Relaxed structures from a DFT study of the coincidence interface of Rh(111) with Si-terminated 3C-SiC(111)

They can include metastable forms and reference structures, such as a clean host or a free molecule. Learned potentials proposed many of the starting structures, and made any amorphous part.

A slab (C36Rh84Si36), relaxed in r2SCAN with the first 30 atoms held:
156
Lattice="8.0618 4.6545 0 -8.0618 4.6545 0 0 0 36.3702" pbc="T T F"
Si -5.377 3.106 14.083
Si -0.003 3.106 14.083
Si 5.372 3.106 14.083
Si -2.696 4.651 14.083
Si 2.679 4.651 14.083
Si 8.053 4.651 14.083
Si -5.375 6.201 14.083
Si 0 6.201 14.083
Si 5.374 6.201 14.083
C -4.483 4.653 14.573
C 0.892 4.653 14.573
C 6.266 4.653 14.573
C 0.892 1.55 14.706
C -1.795 3.101 14.724
C 3.579 3.101 14.724
C -1.795 6.204 14.706
C 3.579 6.204 14.706
C 0.892 7.756 14.724
Rh -3.145 2.311 16.564
Rh -0.437 2.327 16.564
Rh 2.23 2.311 16.564
Rh -7.179 4.665 16.564
Rh -4.483 4.653 16.633
Rh -1.805 4.665 16.564
Rh 0.892 4.653 16.633
Rh 3.57 4.665 16.564
Rh 6.266 4.653 16.633
Rh -3.124 6.982 16.564
Rh -0.458 6.966 16.564
Rh 2.251 6.982 16.564
Si -2.69 4.653 6.187
Si 2.685 4.653 6.187
Si 8.059 4.653 6.187
Si 2.683 1.55 6.8
Si -0.004 3.101 6.801
Si 5.37 3.101 6.801
Si -0.004 6.205 6.8
Si 5.371 6.205 6.8
Si 2.683 7.756 6.801
C 0.888 1.542 7.093
C -1.8 3.109 7.093
C 3.575 3.109 7.093
C -4.473 4.653 7.089
C 0.901 4.653 7.089
C 6.276 4.653 7.089
C -1.8 6.197 7.093
C 3.575 6.197 7.093
C 0.887 7.764 7.093
Si 0.89 1.546 9.045
Si -1.797 3.105 9.046
Si 3.577 3.105 9.046
Si -4.477 4.653 9.041
Si 0.898 4.653 9.041
Si 6.272 4.653 9.041
Si -1.797 6.2 9.045
Si 3.578 6.2 9.045
Si 0.89 7.76 9.046
C -0.899 1.546 9.647
C -3.587 3.105 9.647
C 1.788 3.105 9.647
C -6.272 4.653 9.647
C -0.898 4.653 9.647
C 4.477 4.653 9.647
C -3.586 6.201 9.647
C 1.788 6.201 9.647
C -0.899 7.76 9.647
Si -0.899 1.545 11.562
Si -3.587 3.106 11.562
Si 1.788 3.106 11.562
Si -6.273 4.653 11.562
Si -0.899 4.653 11.562
Si 4.476 4.653 11.562
Si -3.586 6.2 11.562
Si 1.788 6.2 11.562
Si -0.899 7.76 11.562
C -2.695 1.559 12.157
C 2.679 1.559 12.157
C -0.009 3.092 12.158
C -8.054 4.652 12.163
C -2.68 4.652 12.163
C 2.695 4.652 12.163
C -0.008 6.214 12.157
C -2.697 7.747 12.158
C 2.678 7.747 12.158
Rh 0.892 1.55 18.716
Rh -1.795 6.204 18.716
Rh 3.579 6.204 18.716
Rh -1.799 1.563 18.781
Rh -5.836 3.867 18.781
Rh -3.126 3.873 18.781
Rh -0.462 3.867 18.781
Rh 2.249 3.873 18.781
Rh 4.913 3.867 18.781
Rh -4.486 6.217 18.781
Rh 0.889 6.217 18.781
Rh -0.438 8.527 18.781
Rh -0.451 0.775 20.949
Rh -4.482 3.1 20.948
Rh 0.892 3.1 20.948
Rh -5.828 5.428 20.949
Rh -3.138 5.43 20.949
Rh -0.453 5.428 20.949
Rh 2.236 5.43 20.949
Rh 4.921 5.428 20.949
Rh -1.795 7.754 20.948
Rh -1.795 3.101 20.977
Rh 3.579 3.101 20.977
Rh 0.892 7.756 20.977
Rh -3.141 2.326 23.152
Rh -0.451 2.323 23.152
Rh 2.233 2.326 23.152
Rh -7.168 4.654 23.152
Rh -4.483 4.653 23.155
Rh -1.794 4.654 23.152
Rh 0.892 4.653 23.155
Rh 3.581 4.654 23.152
Rh 6.266 4.653 23.155
Rh -3.138 6.978 23.152
Rh -0.454 6.98 23.152
Rh 2.236 6.978 23.152
Rh -1.795 1.549 25.357
Rh 0.892 1.55 25.352
Rh -5.826 3.877 25.357
Rh -3.14 3.877 25.357
Rh -0.452 3.877 25.357
Rh 2.235 3.877 25.357
Rh 4.923 3.877 25.357
Rh -4.482 6.204 25.357
Rh -1.795 6.204 25.352
Rh 0.892 6.204 25.357
Rh 3.579 6.204 25.352
Rh -0.452 8.531 25.357
Rh -0.451 0.774 27.533
Rh -4.483 3.1 27.533
Rh -1.795 3.101 27.534
Rh 0.891 3.1 27.533
Rh 3.579 3.101 27.534
Rh -5.827 5.429 27.533
Rh -3.138 5.428 27.533
Rh -0.452 5.429 27.533
Rh 2.236 5.428 27.533
Rh 4.922 5.429 27.533
Rh -1.796 7.755 27.533
Rh 0.892 7.756 27.534
Rh -3.14 2.324 29.685
Rh -0.45 2.325 29.685
Rh 2.234 2.324 29.685
Rh -7.17 4.654 29.685
Rh -4.483 4.653 29.686
Rh -1.796 4.654 29.685
Rh 0.892 4.653 29.686
Rh 3.579 4.654 29.685
Rh 6.266 4.653 29.686
Rh -3.138 6.979 29.685
Rh -0.453 6.979 29.685
Rh 2.237 6.979 29.685

A slab (C36Rh84Si36, net moment 0.4 μB), relaxed in r2SCAN with the first 30 atoms held:
156
Lattice="8.0618 4.6545 0 -8.0618 4.6545 0 0 0 36.3702" pbc="T T F"
Si -5.377 3.106 14.083
Si -0.003 3.106 14.083
Si 5.372 3.106 14.083
Si -2.696 4.651 14.083
Si 2.679 4.651 14.083
Si 8.053 4.651 14.083
Si -5.374 6.201 14.083
Si 0 6.201 14.083
Si 5.375 6.201 14.083
C -4.482 4.653 14.573
C 0.892 4.653 14.573
C 6.267 4.653 14.573
C 0.892 1.55 14.706
C -1.795 3.101 14.724
C 3.579 3.101 14.724
C -1.795 6.204 14.706
C 3.579 6.204 14.706
C 0.892 7.756 14.724
Rh -3.144 2.311 16.564
Rh -0.436 2.327 16.564
Rh 2.23 2.311 16.564
Rh -7.179 4.665 16.564
Rh -4.482 4.653 16.633
Rh -1.804 4.665 16.564
Rh 0.892 4.653 16.633
Rh 3.57 4.665 16.564
Rh 6.267 4.653 16.633
Rh -3.123 6.982 16.564
Rh -0.457 6.966 16.564
Rh 2.251 6.982 16.564
Si 2.683 1.551 6.548
Si -0.004 3.1 6.548
Si 5.37 3.1 6.548
Si -2.69 4.653 6.548
Si 2.685 4.653 6.548
Si 8.059 4.653 6.548
Si -0.004 6.205 6.548
Si 5.371 6.205 6.548
Si 2.683 7.755 6.548
C 0.892 1.55 7.142
C -1.795 3.101 7.143
C 3.579 3.101 7.143
C -4.482 4.653 7.137
C 0.892 4.653 7.137
C 6.267 4.653 7.137
C -1.795 6.204 7.142
C 3.579 6.204 7.142
C 0.892 7.756 7.143
Si 0.892 1.55 9.049
Si -1.795 3.101 9.05
Si 3.579 3.101 9.05
Si -4.482 4.653 9.044
Si 0.892 4.653 9.044
Si 6.267 4.653 9.044
Si -1.795 6.204 9.049
Si 3.579 6.204 9.049
Si 0.892 7.756 9.05
C -0.901 1.547 9.66
C -3.588 3.104 9.66
C 1.786 3.104 9.66
C -6.271 4.653 9.66
C -0.896 4.653 9.66
C 4.478 4.653 9.66
C -3.588 6.201 9.66
C 1.787 6.201 9.66
C -0.901 7.758 9.66
Si -0.9 1.547 11.561
Si -3.588 3.103 11.561
Si 1.786 3.103 11.561
Si -6.271 4.653 11.561
Si -0.897 4.653 11.561
Si 4.478 4.653 11.561
Si -3.588 6.202 11.561
Si 1.787 6.202 11.561
Si -0.901 7.758 11.561
C -2.696 1.56 12.171
C 2.679 1.56 12.171
C -0.01 3.091 12.171
C -8.054 4.652 12.171
C -2.679 4.652 12.171
C 2.695 4.652 12.171
C -0.009 6.215 12.171
C -2.697 7.746 12.171
C 2.677 7.746 12.171
Rh 0.892 1.55 18.717
Rh -1.795 6.204 18.717
Rh 3.579 6.204 18.717
Rh -1.798 1.563 18.78
Rh -5.836 3.868 18.78
Rh -3.126 3.873 18.78
Rh -0.462 3.868 18.78
Rh 2.249 3.873 18.78
Rh 4.913 3.868 18.78
Rh -4.485 6.218 18.78
Rh 0.889 6.218 18.78
Rh -0.438 8.527 18.78
Rh -0.451 0.775 20.948
Rh -4.482 3.1 20.948
Rh 0.893 3.1 20.948
Rh -5.827 5.429 20.948
Rh -3.138 5.429 20.948
Rh -0.453 5.429 20.948
Rh 2.237 5.429 20.948
Rh 4.922 5.429 20.948
Rh -1.795 7.754 20.948
Rh -1.795 3.101 20.976
Rh 3.579 3.101 20.976
Rh 0.892 7.756 20.976
Rh -3.141 2.326 23.151
Rh -0.451 2.323 23.151
Rh 2.234 2.326 23.151
Rh -7.168 4.654 23.151
Rh -4.482 4.653 23.154
Rh -1.793 4.654 23.151
Rh 0.892 4.653 23.154
Rh 3.581 4.654 23.151
Rh 6.267 4.653 23.154
Rh -3.138 6.978 23.151
Rh -0.454 6.98 23.151
Rh 2.237 6.978 23.151
Rh -1.795 1.549 25.356
Rh 0.892 1.55 25.351
Rh -5.826 3.877 25.356
Rh -3.139 3.877 25.356
Rh -0.451 3.877 25.356
Rh 2.235 3.877 25.356
Rh 4.923 3.877 25.356
Rh -4.482 6.204 25.356
Rh -1.795 6.204 25.351
Rh 0.893 6.204 25.356
Rh 3.579 6.204 25.351
Rh -0.452 8.531 25.356
Rh -0.451 0.774 27.534
Rh -4.483 3.1 27.534
Rh -1.795 3.101 27.535
Rh 0.892 3.1 27.534
Rh 3.579 3.101 27.535
Rh -5.826 5.429 27.534
Rh -3.138 5.428 27.534
Rh -0.452 5.429 27.534
Rh 2.237 5.428 27.534
Rh 4.923 5.429 27.534
Rh -1.795 7.755 27.534
Rh 0.892 7.756 27.535
Rh -3.14 2.324 29.686
Rh -0.45 2.325 29.686
Rh 2.235 2.324 29.686
Rh -7.17 4.654 29.686
Rh -4.482 4.653 29.687
Rh -1.795 4.654 29.686
Rh 0.892 4.653 29.687
Rh 3.579 4.654 29.686
Rh 6.267 4.653 29.687
Rh -3.137 6.979 29.686
Rh -0.452 6.979 29.686
Rh 2.237 6.979 29.686

A slab (C36Rh84Si36), relaxed in r2SCAN with the first 30 atoms held:
156
Lattice="8.0618 4.6545 0 -8.0618 4.6545 0 0 0 36.2599" pbc="T T F"
Si -5.377 3.106 16.301
Si -0.003 3.106 16.301
Si 5.372 3.106 16.301
Si -2.696 4.651 16.301
Si 2.679 4.651 16.301
Si 8.053 4.651 16.301
Si -5.375 6.201 16.301
Si 0 6.201 16.301
Si 5.374 6.201 16.301
C -4.483 4.653 16.791
C 0.892 4.653 16.791
C 6.266 4.653 16.791
C 0.892 1.55 16.924
C -1.795 3.101 16.942
C 3.579 3.101 16.942
C -1.795 6.204 16.924
C 3.579 6.204 16.924
C 0.892 7.756 16.942
Rh -3.145 2.311 18.783
Rh -0.437 2.327 18.783
Rh 2.23 2.311 18.783
Rh -7.179 4.665 18.783
Rh -1.805 4.665 18.783
Rh 3.57 4.665 18.783
Rh -3.124 6.982 18.783
Rh -0.458 6.966 18.783
Rh 2.251 6.982 18.783
Rh -4.483 4.653 18.851
Rh 0.892 4.653 18.851
Rh 6.266 4.653 18.851
Rh -3.128 2.306 6.547
Rh -0.441 2.345 6.547
Rh 2.247 2.306 6.547
Rh -7.192 4.653 6.547
Rh -1.818 4.653 6.547
Rh 3.557 4.653 6.547
Rh -3.128 6.999 6.547
Rh -0.44 6.96 6.547
Rh 2.247 6.999 6.547
Rh -4.483 4.653 6.953
Rh 0.892 4.653 6.953
Rh 6.266 4.653 6.953
Si -2.748 1.648 8.72
Si 2.627 1.648 8.72
Si -0.061 3.003 8.72
Si -7.952 4.653 8.72
Si -2.577 4.653 8.72
Si 2.797 4.653 8.72
Si -0.061 6.303 8.72
Si -2.748 7.657 8.72
Si 2.626 7.657 8.72
C -4.483 4.653 9.208
C 0.892 4.653 9.208
C 6.266 4.653 9.208
C 0.892 1.55 9.448
C -1.795 3.101 9.448
C 3.579 3.101 9.448
C -1.795 6.204 9.448
C 3.579 6.204 9.448
C 0.892 7.756 9.448
Si -4.483 4.653 11.218
Si 0.892 4.653 11.218
Si 6.266 4.653 11.218
Si 0.892 1.55 11.292
Si -1.795 3.101 11.292
Si 3.579 3.101 11.292
Si -1.795 6.204 11.292
Si 3.579 6.204 11.292
Si 0.892 7.756 11.292
C -0.908 1.534 11.883
C -3.596 3.116 11.883
C 1.779 3.116 11.883
C -6.256 4.653 11.883
C -0.882 4.653 11.883
C 4.493 4.653 11.883
C -3.596 6.189 11.883
C 1.779 6.189 11.883
C -0.909 7.771 11.883
Si -0.906 1.538 13.779
Si -3.594 3.112 13.779
Si 1.781 3.112 13.779
Si -6.261 4.653 13.779
Si -0.887 4.653 13.779
Si 4.488 4.653 13.779
Si -3.593 6.193 13.779
Si 1.781 6.193 13.779
Si -0.906 7.767 13.779
C -2.698 1.564 14.393
C 2.676 1.564 14.393
C -0.013 3.088 14.393
C -8.05 4.652 14.393
C -2.675 4.652 14.393
C 2.699 4.652 14.393
C -0.011 6.218 14.393
C -2.7 7.742 14.393
C 2.675 7.742 14.393
Rh 0.892 1.55 20.936
Rh -1.795 6.204 20.936
Rh 3.579 6.204 20.936
Rh -1.799 1.563 20.999
Rh -5.836 3.867 20.999
Rh -3.125 3.873 20.999
Rh -0.462 3.867 20.999
Rh 2.249 3.873 20.999
Rh 4.913 3.867 20.999
Rh -4.486 6.218 20.999
Rh 0.888 6.218 20.999
Rh -0.438 8.528 20.999
Rh -0.451 0.774 23.168
Rh -4.482 3.1 23.168
Rh -1.795 3.101 23.195
Rh 0.892 3.1 23.168
Rh 3.579 3.101 23.195
Rh -5.827 5.428 23.168
Rh -3.139 5.429 23.168
Rh -0.452 5.428 23.168
Rh 2.236 5.429 23.168
Rh 4.922 5.428 23.168
Rh -1.795 7.755 23.168
Rh 0.892 7.756 23.195
Rh -3.139 2.327 25.379
Rh -0.453 2.324 25.379
Rh 2.235 2.327 25.379
Rh -7.169 4.652 25.379
Rh -4.483 4.653 25.383
Rh -1.794 4.652 25.379
Rh 0.892 4.653 25.383
Rh 3.581 4.652 25.379
Rh 6.266 4.653 25.383
Rh -3.14 6.979 25.379
Rh -0.452 6.981 25.379
Rh 2.234 6.979 25.379
Rh -1.796 1.55 27.559
Rh 0.892 1.55 27.553
Rh -5.826 3.876 27.559
Rh -3.139 3.877 27.559
Rh -0.452 3.876 27.559
Rh 2.236 3.877 27.559
Rh 4.923 3.876 27.559
Rh -4.483 6.204 27.559
Rh -1.795 6.204 27.553
Rh 0.891 6.204 27.559
Rh 3.579 6.204 27.553
Rh -0.452 8.532 27.559
Rh -0.452 0.773 29.71
Rh -4.483 3.101 29.71
Rh -1.795 3.101 29.71
Rh 0.891 3.101 29.71
Rh 3.579 3.101 29.71
Rh -5.826 5.429 29.71
Rh -3.139 5.428 29.71
Rh -0.452 5.429 29.71
Rh 2.236 5.428 29.71
Rh 4.923 5.429 29.71
Rh -1.796 7.756 29.71
Rh 0.892 7.756 29.71

A slab (C36Rh84Si36, net moment 9.9 μB), relaxed in r2SCAN with the first 30 atoms held:
156
Lattice="8.0618 4.6545 0 -8.0618 4.6545 0 0 0 36.2599" pbc="T T F"
Si -5.378 3.106 16.301
Si -0.003 3.106 16.301
Si 5.371 3.106 16.301
Si -2.696 4.651 16.301
Si 2.678 4.651 16.301
Si 8.053 4.651 16.301
Si -5.375 6.201 16.301
Si 0 6.201 16.301
Si 5.374 6.201 16.301
C -4.483 4.653 16.791
C 0.892 4.653 16.791
C 6.266 4.653 16.791
C 0.892 1.55 16.924
C -1.796 3.101 16.942
C 3.579 3.101 16.942
C -1.796 6.204 16.924
C 3.579 6.204 16.924
C 0.892 7.755 16.942
Rh -3.145 2.311 18.783
Rh -0.437 2.327 18.783
Rh 2.229 2.311 18.783
Rh -7.18 4.665 18.783
Rh -1.805 4.665 18.783
Rh 3.57 4.665 18.783
Rh -3.124 6.982 18.783
Rh -0.458 6.966 18.783
Rh 2.251 6.982 18.783
Rh -4.483 4.653 18.851
Rh 0.892 4.653 18.851
Rh 6.266 4.653 18.851
Rh -3.122 2.296 6.515
Rh 2.252 2.296 6.515
Rh -0.435 2.355 6.515
Rh -7.204 4.652 6.515
Rh -1.83 4.652 6.515
Rh 3.545 4.652 6.515
Rh -3.122 7.009 6.515
Rh -0.435 6.95 6.515
Rh 2.252 7.009 6.515
Rh -4.483 4.653 6.878
Rh 0.892 4.653 6.878
Rh 6.266 4.653 6.878
Si -2.733 1.622 8.717
Si 2.641 1.622 8.717
Si -0.046 3.029 8.717
Si -7.982 4.652 8.717
Si -2.608 4.652 8.717
Si 2.767 4.652 8.717
Si -0.046 6.277 8.717
Si -2.733 7.683 8.717
Si 2.641 7.683 8.717
C -4.483 4.653 9.27
C 0.892 4.653 9.27
C 6.266 4.653 9.27
C 0.892 1.55 9.428
C -1.796 3.101 9.428
C 3.579 3.101 9.428
C -1.796 6.204 9.428
C 3.579 6.204 9.428
C 0.892 7.755 9.428
Si -4.483 4.653 11.225
Si 0.892 4.653 11.225
Si 6.266 4.653 11.225
Si 0.892 1.55 11.285
Si -1.796 3.101 11.285
Si 3.579 3.101 11.285
Si -1.796 6.204 11.285
Si 3.579 6.204 11.285
Si 0.892 7.755 11.285
C -0.906 1.538 11.887
C -3.594 3.112 11.887
C 1.781 3.112 11.887
C -6.261 4.653 11.887
C -0.887 4.653 11.887
C 4.488 4.653 11.887
C -3.594 6.192 11.887
C 1.781 6.192 11.887
C -0.907 7.767 11.887
Si -0.904 1.541 13.777
Si -3.592 3.109 13.777
Si 1.782 3.109 13.777
Si -6.265 4.653 13.777
Si -0.89 4.653 13.777
Si 4.484 4.653 13.777
Si -3.592 6.196 13.777
Si 1.783 6.196 13.777
Si -0.905 7.764 13.777
C -2.698 1.563 14.397
C 2.676 1.563 14.397
C -0.012 3.088 14.397
C -8.051 4.652 14.397
C -2.676 4.652 14.397
C 2.698 4.652 14.397
C -0.011 6.217 14.397
C -2.7 7.743 14.397
C 2.675 7.743 14.397
Rh 0.892 1.55 20.936
Rh -1.796 6.204 20.936
Rh 3.579 6.204 20.936
Rh -1.799 1.563 20.999
Rh -5.836 3.867 20.999
Rh -3.126 3.873 20.999
Rh -0.462 3.867 20.999
Rh 2.249 3.873 20.999
Rh 4.913 3.867 20.999
Rh -4.486 6.217 20.999
Rh 0.888 6.217 20.999
Rh -0.439 8.527 20.999
Rh -0.452 0.774 23.168
Rh -4.483 3.1 23.168
Rh -1.796 3.101 23.195
Rh 0.892 3.1 23.168
Rh 3.579 3.101 23.195
Rh -5.827 5.428 23.168
Rh -3.139 5.429 23.168
Rh -0.453 5.428 23.168
Rh 2.236 5.429 23.168
Rh 4.922 5.428 23.168
Rh -1.795 7.755 23.168
Rh 0.892 7.755 23.195
Rh -3.14 2.327 25.378
Rh -0.453 2.324 25.378
Rh 2.235 2.327 25.378
Rh -7.169 4.652 25.378
Rh -4.483 4.653 25.383
Rh -1.794 4.652 25.378
Rh 0.892 4.653 25.383
Rh 3.58 4.652 25.378
Rh 6.266 4.653 25.383
Rh -3.14 6.979 25.378
Rh -0.452 6.981 25.378
Rh 2.234 6.979 25.378
Rh -1.796 1.55 27.559
Rh 0.892 1.55 27.554
Rh -5.826 3.876 27.559
Rh -3.139 3.877 27.559
Rh -0.452 3.876 27.559
Rh 2.235 3.877 27.559
Rh 4.923 3.876 27.559
Rh -4.483 6.204 27.559
Rh -1.796 6.204 27.554
Rh 0.891 6.204 27.559
Rh 3.579 6.204 27.554
Rh -0.452 8.532 27.559
Rh -0.452 0.773 29.711
Rh -4.483 3.101 29.711
Rh -1.796 3.101 29.711
Rh 0.891 3.101 29.711
Rh 3.579 3.101 29.711
Rh -5.826 5.428 29.711
Rh -3.139 5.428 29.711
Rh -0.452 5.428 29.711
Rh 2.235 5.428 29.711
Rh 4.923 5.428 29.711
Rh -1.796 7.756 29.711
Rh 0.892 7.755 29.711
